Relaxed structures: amorphous W59B26Mo15

A learned potential made each cell by melting and quenching, and DFT then relaxed it at 0 K.

A cell of the glass, with its volume free (26 B, 15 Mo and 59 W atoms), relaxed in r2SCAN:
100
Lattice="11.0645 0 0 0 11.0645 0 0 0 11.0645" pbc="T T T"
W 5.168 6.392 0.101
W 11.024 8.646 0.315
W 2.346 10.283 0.54
B 5.848 4.363 0.811
W 0.072 0.641 0.916
W 3.072 7.678 0.954
W 7.449 6.326 1.101
W 6.492 8.899 1.134
W 10.928 3.573 1.17
W 3.343 4.741 1.275
B 8.755 8.163 1.447
W 8.917 10.378 1.396
W 2.519 1.921 1.488
W 8.15 3.735 1.48
W 7.038 0.99 1.833
W 5.009 2.601 2.001
W 9.879 6.213 1.963
B 9.369 1.88 2.099
Mo 4.56 10.674 2.091
Mo 1.241 6.164 2.658
B 0.14 2.025 2.782
W 10.43 8.77 2.912
W 6.016 5.059 2.966
W 4.852 7.893 3.009
W 2.131 8.904 3.03
B 8.32 5.173 3.289
W 1.543 0.358 3.494
B 3.738 1.399 3.518
Mo 1.954 3.248 3.642
W 7.561 7.401 3.561
B 5.624 1.012 3.744
W 9.76 0.513 3.816
Mo 7.511 2.628 3.864
Mo 10.179 3.81 3.874
Mo 3.481 5.371 3.917
W 7.069 10.055 3.931
B 0.875 7.49 4.426
B 0.232 1.965 4.669
W 4.959 3.193 4.719
B 8.985 8.716 4.727
W 9.889 6.573 4.762
W 4.331 10.28 4.757
B 5.671 8.489 5.007
B 2.148 10.207 5.184
W 1.212 5.373 5.285
W 5.486 6.31 5.295
Mo 2.913 7.849 5.293
Mo 0.119 9.365 5.321
W 7.867 4.925 5.489
B 2.944 3.689 5.599
W 2.977 1.352 5.67
W 6.4 1.018 5.964
W 9.213 2.248 6.021
B 6.211 9.801 6.102
W 8.668 10.445 6.087
B 10.118 4.617 6.226
W 7.478 7.792 6.281
B 9.631 8.221 6.386
W 0.412 0.545 6.53
B 6.9 3.152 6.471
W 0.901 3.176 6.554
Mo 3.458 5.506 6.859
Mo 0.711 7.38 6.916
W 4.55 2.945 7.312
W 4.937 8.207 7.258
W 2.45 9.815 7.282
W 6.2 5.116 7.641
B 2.833 7.588 7.611
W 9.206 6.385 7.715
W 4.745 11.061 7.819
Mo 9.057 3.711 8.206
W 7.074 9.868 8.212
B 2.696 3.934 8.348
W 0.675 5.167 8.326
Mo 10.174 9.211 8.318
W 8.996 0.659 8.385
W 2.553 1.591 8.389
W 6.744 2.068 8.608
Mo 6.685 7.154 9.188
B 10.958 7.237 9.184
Mo 0.725 10.814 9.325
Mo 11.02 2.237 9.376
W 3.341 6.109 9.413
B 3.045 10.572 9.4
W 1.858 8.367 9.479
W 4.637 3.725 9.92
W 7.261 4.45 10.048
B 11.003 4.3 10.15
W 8.399 8.72 10.2
W 4.688 9.212 10.175
W 9.51 5.942 10.342
W 2.045 3.528 10.435
B 9.822 10.549 10.397
W 4.309 1.103 10.546
B 1.874 1.239 10.53
B 9.42 3.741 10.508
W 6.696 11.012 10.469
W 8.726 1.735 10.782
B 6.389 2.401 11.032
W 1.025 6.087 11.015

A cell of the glass, with its volume free (26 B, 15 Mo and 59 W atoms), relaxed in r2SCAN:
100
Lattice="11.1098 0 0 0 11.1098 0 0 0 11.1098" pbc="T T T"
B 1.571 3.133 0.143
W 2.537 7.887 0.167
B 4.714 9.056 0.187
W 8.748 9.077 0.451
Mo 2.246 10.911 0.582
W 5.386 3.636 0.78
B 10.083 5.351 0.89
W 8.96 1.254 1.009
W 8.206 3.932 1.145
B 6.496 5.555 1.087
W 10.871 7.53 1.211
W 1.187 5.081 1.307
W 6.445 10.372 1.419
Mo 10.808 10.541 1.397
W 4.315 6.321 1.509
B 1.438 8.994 1.646
W 8.383 6.564 1.829
W 4.082 0.991 1.957
W 0.13 2.559 2.042
Mo 3.197 3.445 2.207
W 3.572 9.285 2.422
W 6.113 8.069 2.572
W 6.339 1.842 2.673
B 8.085 0.311 2.798
W 1.868 6.942 2.962
W 8.919 9.212 3.119
W 10.338 5.232 3.188
W 6.151 4.556 3.349
B 5.214 10.512 3.349
W 8.629 2.625 3.415
B 8.238 4.885 3.38
B 4.007 7.455 3.444
W 1.818 1.158 3.491
Mo 0.849 9.577 3.629
W 10.086 0.375 3.913
W 1.413 4.409 4.263
B 3.086 3.168 4.461
W 3.91 5.556 4.474
W 7.928 6.861 4.492
Mo 6.969 11 4.615
B 7.384 8.935 4.714
B 6.877 2.676 4.826
W 10.927 7.302 4.773
W 3.603 10.76 4.922
W 4.761 2.026 4.963
W 10.69 2.72 4.998
W 5.186 8.491 4.984
B 5.94 6.044 5.076
W 2.636 8.115 5.264
W 8.48 4.265 5.562
B 10.721 5.133 5.668
W 9.349 9.615 5.839
W 1.787 1.879 6.067
W 1.043 10.223 6.106
B 10.538 0.701 6.157
W 8.359 1.444 6.381
W 6.011 3.973 6.468
B 6.917 6.111 6.477
B 0.844 3.922 6.574
W 3.227 4.043 6.623
W 1.533 6.085 6.673
W 9.054 6.62 6.902
W 4.596 6.466 6.963
Mo 6.876 8.5 6.959
B 3.211 9.998 7.066
W 5.418 10.7 7.097
B 4.499 8.689 7.5
W 3.871 1.623 7.681
Mo 10.545 2.399 7.753
B 7.765 10.738 7.829
W 10.919 8.069 7.892
W 10.576 4.978 8.098
W 2.345 8.119 8.124
Mo 6.431 1.787 8.216
W 10.143 10.793 8.184
W 1.6 0.343 8.36
W 8.108 3.972 8.469
B 3.011 5.634 8.454
Mo 6.807 6.262 8.725
W 1.768 3.502 8.82
W 8.568 8.749 8.902
Mo 4.85 4.137 8.963
B 4.967 0.621 9.395
W 8.65 1.455 9.419
W 3.584 10.035 9.369
Mo 4.399 7.242 9.642
Mo 1.012 6.368 9.733
W 6.371 10.01 9.696
B 10.299 7.783 10.114
Mo 9.02 6.132 10.193
W 0.529 9.442 10.202
Mo 0.337 1.324 10.44
W 3.421 1.897 10.446
W 10.384 3.693 10.478
B 9.803 10.87 10.49
Mo 3.142 4.882 10.728
B 5.539 5.549 10.696
W 6.358 1.5 10.903
W 6.588 7.55 11.089
B 4.678 11.009 11.093

A cell of the glass, with its volume free (26 B, 15 Mo and 59 W atoms), relaxed in r2SCAN:
100
Lattice="11.0634 0 0 0 11.0634 0 0 0 11.0634" pbc="T T T"
B 8.68 1.966 0.248
W 6.426 1.923 0.304
W 8.934 6.992 0.591
W 5.757 10.224 0.639
B 0.514 1.726 0.805
W 2.061 3.552 0.887
W 10.237 3.727 0.971
W 4.977 3.998 1.023
W 6.039 6.406 1.056
W 2.854 9.41 1.231
W 8.445 10.882 1.153
W 4.034 1.102 1.32
W 0.512 7.818 1.347
W 3.193 6.483 1.522
B 4.876 8.325 1.551
B 9.561 8.924 1.673
W 0.181 10.626 1.745
B 1.87 1.309 1.84
B 10.345 5.807 1.822
W 7.23 8.483 2.164
W 8.011 5.277 2.323
W 8.182 2.485 2.422
B 5.555 2.466 2.547
B 9.663 0.836 2.772
W 1.194 5.329 2.8
W 6.496 0.424 3.139
W 0.289 2.299 3.147
Mo 3.222 3.038 3.196
W 4.486 9.874 3.184
Mo 9.826 7.391 3.414
Mo 4.904 7.295 3.479
Mo 1.844 8.214 3.474
W 5.395 4.721 3.58
B 4.285 1.022 3.74
W 8.941 9.929 3.688
W 2.183 0.007 3.8
W 10.027 4.596 3.906
B 10.799 0.167 3.957
W 7.382 6.596 4.571
Mo 8.771 1.355 4.835
Mo 5.719 2.389 4.876
W 3.271 5.945 5.045
W 6.423 9.13 4.955
W 7.801 4.024 5.081
B 3.988 3.92 5.262
Mo 0.707 6.776 5.284
B 6.902 0.29 5.542
W 2.915 1.991 5.547
W 1.276 4.072 5.478
B 8.724 8.405 5.466
W 3.326 8.745 5.507
W 11.012 9.437 5.488
B 5.208 7.172 5.749
W 0.49 1.084 5.879
B 8.322 10.151 5.865
W 4.628 0.078 6.072
W 9.486 6.316 6.256
B 2.255 10.685 6.271
Mo 9.973 3.129 6.462
W 5.681 4.934 6.564
B 5.15 8.679 6.807
B 1.945 5.95 6.925
W 6.982 1.983 7.209
W 7.049 7.32 7.156
B 4.622 2.276 7.265
W 9.326 0.49 7.356
W 3.116 4.132 7.571
W 6.693 10.151 7.552
W 3.97 6.895 7.719
W 9.244 9.001 7.768
W 8.146 4.578 7.882
W 0.567 7.581 7.92
W 2.43 1.281 7.967
W 0.179 4.828 7.981
B 0.106 1.485 8.108
Mo 0.718 10.241 8.116
W 3.486 9.668 8.193
B 5.571 8.359 8.516
B 2.064 6.049 8.747
W 5.818 3.576 9.032
W 5.008 0.82 9.145
Mo 9.079 2.566 9.111
W 9.285 6.66 9.068
W 6.357 6.125 9.411
B 2.004 4.454 9.528
B 5.496 9.799 9.518
W 7.784 0.095 9.709
W 0.681 2.853 9.769
B 9.93 4.579 9.893
Mo 3.589 2.76 10.023
W 7.379 8.561 9.966
W 1.992 8.283 10.07
W 10.385 0.545 10.206
W 3.732 5.533 10.204
Mo 10.329 8.98 10.385
B 3.884 10.193 10.377
Mo 4.547 8.018 10.459
Mo 2.038 0.342 10.558
W 0.648 5.794 10.749
Mo 7.825 4.23 10.906

A cell of the glass, with its volume free (26 B, 15 Mo and 59 W atoms), relaxed in r2SCAN:
100
Lattice="11.1043 0 0 0 11.1043 0 0 0 11.1043" pbc="T T T"
B 6.683 10.327 0.152
W 8.307 3.93 0.562
W 10.811 10.456 0.564
W 10.98 5.882 0.818
W 4.226 6.335 0.863
B 2.016 6.714 1.025
B 7.314 8.927 0.987
W 6.467 1.263 1.153
W 1.985 4.189 1.229
Mo 0.724 1.802 1.32
Mo 5.705 3.787 1.308
W 3.525 1.99 1.392
W 6.836 6.666 1.409
W 9.289 7.987 1.524
W 5.087 9.136 1.451
Mo 2.467 10.601 1.684
W 8.571 10.805 1.773
B 8.905 5.74 1.945
W 0.837 8.249 2.048
B 3.114 8.096 2.119
W 10.318 3.757 2.273
B 7.513 4.707 2.635
B 3.78 3.856 2.797
W 8.21 2.414 3.112
W 2.612 6.022 3.168
W 0.191 10.954 3.158
W 7.15 9.206 3.266
B 6.923 0.483 3.394
W 4.537 10.863 3.38
W 5.422 5.322 3.453
Mo 5.319 2.223 3.655
Mo 10.54 5.929 3.696
W 4.839 7.871 3.688
W 2.465 2.013 3.773
W 7.894 6.708 3.845
W 10.09 8.703 3.979
B 0.946 7.338 4.111
B 2.327 11.019 4.063
Mo 11.013 2.259 4.288
Mo 2.357 8.956 4.289
W 8.892 0.017 4.638
B 9.359 3.972 4.56
B 1.586 3.843 4.772
B 7.158 1.577 4.904
Mo 7.144 4.004 5.027
B 3.932 6.297 5.025
W 3.871 4.044 5.222
W 6.253 10.667 5.442
Mo 1.763 5.884 5.786
W 0.493 11.067 5.818
W 8.069 8.556 5.868
Mo 3.491 0.246 6.027
W 6.038 6.501 6.036
W 9.006 2.206 6.113
W 9.176 5.873 6.063
B 9.942 9.672 6.099
Mo 0.449 8.141 6.163
W 11.012 4.078 6.346
Mo 3.757 8.145 6.349
Mo 1.885 2.327 6.639
B 3.901 5.879 6.704
B 2.07 9.71 6.816
W 6.322 1.985 6.945
B 4.08 2.671 6.868
B 7.428 5.018 6.978
B 5.248 0.032 7.386
Mo 6.162 8.996 7.568
W 8.813 10.825 7.621
B 1.896 0.271 7.725
W 5.465 4.395 7.719
W 2.679 4.457 7.959
W 9.76 8.325 8.066
W 10.781 1.496 8.219
B 8.189 1.764 8.296
W 7.539 6.789 8.281
W 1.822 7.879 8.342
B 0.573 3.602 8.402
W 10.917 5.875 8.429
W 8.682 3.984 8.515
W 3.793 9.844 8.498
W 4.056 1.606 8.706
W 4.347 6.743 8.805
Mo 6.527 0.098 9.189
B 10.393 10.487 9.356
W 6.603 2.733 9.726
W 1.87 2.547 9.896
W 1.649 10.74 9.89
W 1.94 5.803 10.107
W 6.363 5.406 10.19
W 5.91 8.354 10.205
W 8.539 9.403 10.2
W 4.08 4.086 10.267
W 0.08 8.191 10.305
B 0.049 1.249 10.393
W 8.93 1.202 10.412
W 8.916 6.367 10.428
W 10.646 3.571 10.473
B 4.884 2.072 10.839
W 2.98 8.433 10.882
W 4.415 10.953 10.902

A cell of the glass, with its volume free (26 B, 15 Mo and 59 W atoms), relaxed in r2SCAN:
100
Lattice="11.0609 0 0 0 11.0609 0 0 0 11.0609" pbc="T T T"
B 1.651 8.337 0.069
W 3.277 4.859 0.319
Mo 10.416 6.832 0.307
B 3.988 10.703 0.328
W 8.415 9.209 0.361
W 10.566 0.284 0.596
Mo 6.997 2.99 0.598
B 5.693 4.947 0.744
W 7.619 6.246 0.74
B 9.591 4.686 0.851
W 5.806 8.895 1.102
W 8.056 0.698 1.371
Mo 1.923 6.703 1.716
W 0.192 9.161 1.721
W 2.336 0.728 1.811
W 3.075 9.151 1.833
Mo 5.361 0.51 1.878
B 0.393 2.064 1.912
Mo 4.524 3.123 1.852
B 9.213 7.865 1.927
W 0.622 4.379 1.988
W 4.683 6.505 2.086
B 9.34 10.206 2.335
W 9.329 3.01 2.538
B 2.917 4.58 2.535
W 6.822 4.911 2.923
W 9.408 5.884 2.917
Mo 7.166 7.818 3.046
Mo 6.929 2.332 3.449
W 10.69 0.605 3.523
B 0.435 5.968 3.53
B 3.462 7.668 3.597
W 2.073 2.58 3.702
W 4.948 9.491 3.765
W 7.557 10.783 3.769
W 1.249 8.126 3.891
W 9.43 8.739 4.12
Mo 4.609 1.397 4.225
W 2.227 10.779 4.241
W 4.366 4.076 4.294
B 8.543 4.232 4.381
W 2.445 5.772 4.386
W 10.964 3.966 4.626
W 5.331 6.623 4.755
W 8.876 2.121 5.228
W 7.918 6.36 5.325
W 10.598 6.603 5.459
W 6.579 3.831 5.552
Mo 6.819 9.147 5.664
B 2.678 1.481 5.823
Mo 3.7 8.343 5.849
W 0.545 9.451 5.877
W 0.397 1.491 5.985
W 9.161 10.764 6.036
W 2.217 3.66 6.276
Mo 4.253 10.96 6.28
W 6.741 0.871 6.512
B 1.991 11.024 6.558
W 9.287 4.307 6.801
B 0.427 4.946 6.762
Mo 4.599 2.602 6.897
W 1.813 6.91 6.863
W 4.172 5.587 6.999
W 9.236 8.355 7.101
B 7.652 2.798 7.169
Mo 6.341 7.386 7.449
B 8.479 6.203 7.595
B 0.391 8.353 7.851
W 6.592 4.822 7.978
B 1.648 5.052 8.109
B 3.945 7.597 8.116
W 2.422 9.408 8.116
W 5.275 9.599 8.135
W 11.044 10.788 8.109
W 2.457 1.301 8.307
W 9.198 1.681 8.254
B 4.966 0.835 8.443
Mo 0.338 3.221 8.357
W 10.656 6.276 8.395
W 8.096 10.074 8.65
W 3.465 3.902 8.927
W 6.44 2.486 9.089
W 8.18 7.32 9.483
B 3.877 10.87 9.511
B 0.389 1.271 9.619
W 2.266 6.748 9.575
W 8.882 4.662 9.676
W 10.673 8.866 9.836
W 5.177 6.378 9.923
B 6.45 8.748 9.931
B 8.176 1.077 10.175
B 6.735 4.721 10.22
W 3.936 8.691 10.329
W 0.632 4.803 10.426
W 6.193 11.047 10.422
B 5.147 3.871 10.488
Mo 1.822 10.617 10.537
W 4.13 1.786 10.654
W 9.834 2.61 10.903
W 1.588 2.451 10.996

A cell of the glass, with its volume free (26 B, 15 Mo and 59 W atoms), relaxed in r2SCAN:
100
Lattice="11.0903 0 0 0 11.0903 0 0 0 11.0903" pbc="T T T"
W 3.67 8.897 0.006
W 10.17 1.05 0.164
W 9.208 9.643 0.18
W 3.592 5.825 0.478
B 1.742 7.399 0.649
B 4.57 3.559 0.876
W 7.595 0.538 1.087
W 10.611 3.746 1.221
W 8.159 5.496 1.336
W 2.323 3.14 1.438
W 5.52 7.224 1.606
B 9.143 7.676 1.632
W 2.062 0.115 1.715
W 4.903 10.468 1.717
B 10.952 10.642 1.676
B 9.021 2.3 1.792
W 7.211 9.048 1.992
Mo 6.795 3.096 2.105
W 0.2 8.457 2.073
W 2.88 8.605 2.344
W 4.389 1.8 2.467
W 10.374 5.94 2.622
Mo 1.896 5.922 2.717
Mo 4.311 4.656 2.779
W 10.954 1.572 2.854
B 6.59 5.276 2.889
B 8.437 1.304 3.05
Mo 9.233 10.082 3.115
B 3.945 6.932 3.221
B 2.21 1.674 3.413
W 6.465 0.339 3.741
Mo 7.874 7.104 3.671
W 9.051 3.734 3.753
W 0.695 10.195 3.94
W 1.33 3.691 4.091
W 5.246 8.821 4.189
Mo 3.375 10.82 4.245
B 7.496 9.304 4.322
B 7.667 2.09 4.459
Mo 5.955 3.402 4.46
B 9.49 5.772 4.626
W 5.493 6.209 4.626
Mo 10.971 7.481 4.835
W 2.661 7.882 4.837
B 10.505 2.682 4.943
B 1.359 5.872 4.9
W 9.31 0.706 5.042
W 3.669 2.176 5.312
W 1.039 1.219 5.466
B 8.934 7.077 5.609
W 3.198 5.004 5.748
B 7.052 10.233 5.683
W 9.379 9.285 5.88
W 7.778 5.22 5.988
W 10.88 4.647 6.144
B 3.843 9.614 6.061
W 6.556 1.229 6.316
W 6.978 7.959 6.322
B 1.877 3.222 6.376
W 8.695 2.732 6.536
W 1.547 9.804 6.485
B 3.528 0.19 6.558
B 5.686 6.081 6.786
W 5.5 3.847 6.859
W 1.427 6.79 7.031
B 8.195 10.885 7.036
W 4.169 7.694 7.053
B 3.387 3.359 7.474
Mo 10.381 0.425 7.621
Mo 5.824 9.999 7.571
W 9.509 6.885 7.706
B 8.92 4.639 7.799
W 2.062 1.489 7.892
W 4.781 1.318 8.293
W 1.424 4.369 8.321
W 4.05 5.487 8.484
Mo 7.004 6.066 8.505
W 0.146 8.728 8.451
W 8.405 9.151 8.6
W 3.23 9.898 8.585
Mo 7.094 3.365 8.726
W 10.181 2.876 8.771
B 1.056 10.84 8.881
B 0.268 6.342 8.965
W 7.973 0.702 9.103
W 2.301 7.293 9.506
B 10.289 10.506 9.536
W 5.298 7.674 9.628
W 3.605 3.349 9.889
W 9.424 5.125 9.88
Mo 6.042 10.201 10.223
W 1.23 2.102 10.349
Mo 3.367 0.605 10.568
W 7.807 7.411 10.711
W 1.074 5.159 10.838
W 5.695 1.869 10.87
Mo 8.238 2.947 10.946
W 6.103 4.867 10.865
W 10.638 7.332 10.854
W 1.103 9.73 10.853
